Relaxed point defects in La2Pd2Mg (P4/mbm)

Each is one defect in a periodic cell, named by the atoms that it adds and removes. Nearby atoms may have rearranged, and its site needn't be the most stable one. Unless it was free, the lattice is the bulk crystal's, which may come from another functional.

One Pd vacancy (La24Mg12Pd23), relaxed in r2SCAN:
59
Lattice="7.8805 7.8805 0 -7.8805 7.8805 0 0 0 12.1034" pbc="T T T"
La -1.355 2.585 0.013
La 1.345 13.166 0.004
Pd 1.087 2.97 2.017
Pd -0.97 5.027 2.017
Pd -4.985 6.835 2.017
Mg -0.1 7.91 2.017
Pd -2.93 8.891 2.017
Pd 4.937 8.877 2.017
Pd 1.009 10.733 2.017
Mg -3.91 11.721 2.017
Mg 3.926 11.822 2.017
Pd -1.088 12.83 2.017
Mg 0.002 15.746 2.017
La -1.355 2.585 4.022
La -2.596 6.518 4.041
La 5.301 6.538 4.037
La -5.302 9.224 4.041
La 2.598 9.241 4.037
La -1.351 10.47 4.044
La 1.345 13.166 4.03
La 1.344 5.284 4.056
Pd 1.034 2.921 6.041
Mg 3.943 3.944 6.042
Pd -1.02 4.974 6.041
Pd 2.916 6.856 6.015
Mg 0.004 7.883 6.042
Mg 7.876 7.88 6.046
Pd 1.045 10.79 6.043
Mg 3.94 11.816 6.046
Pd -1.031 12.866 6.043
Pd -4.973 6.848 6.055
Pd -2.909 8.911 6.059
Pd 4.978 8.918 6.052
La -1.34 2.6 8.069
La 1.359 5.299 8.069
La -2.584 6.532 8.069
La 5.297 6.534 8.069
La -5.289 9.237 8.069
La 2.594 9.237 8.069
La -1.348 10.473 8.069
La 1.35 13.171 8.069
Pd 1.034 2.921 10.097
Mg 3.943 3.944 10.096
Pd -1.02 4.974 10.097
Pd -4.973 6.848 10.083
Pd 2.916 6.856 10.123
Mg 0.004 7.883 10.096
Mg 7.876 7.88 10.092
Pd -2.909 8.911 10.079
Pd 4.978 8.918 10.086
Pd 1.045 10.79 10.095
Mg 3.94 11.816 10.092
Pd -1.031 12.866 10.095
La 1.344 5.284 12.082
La -2.596 6.518 12.097
La 5.301 6.538 12.101
La -5.302 9.224 12.097
La 2.598 9.241 12.101
La -1.351 10.47 12.094
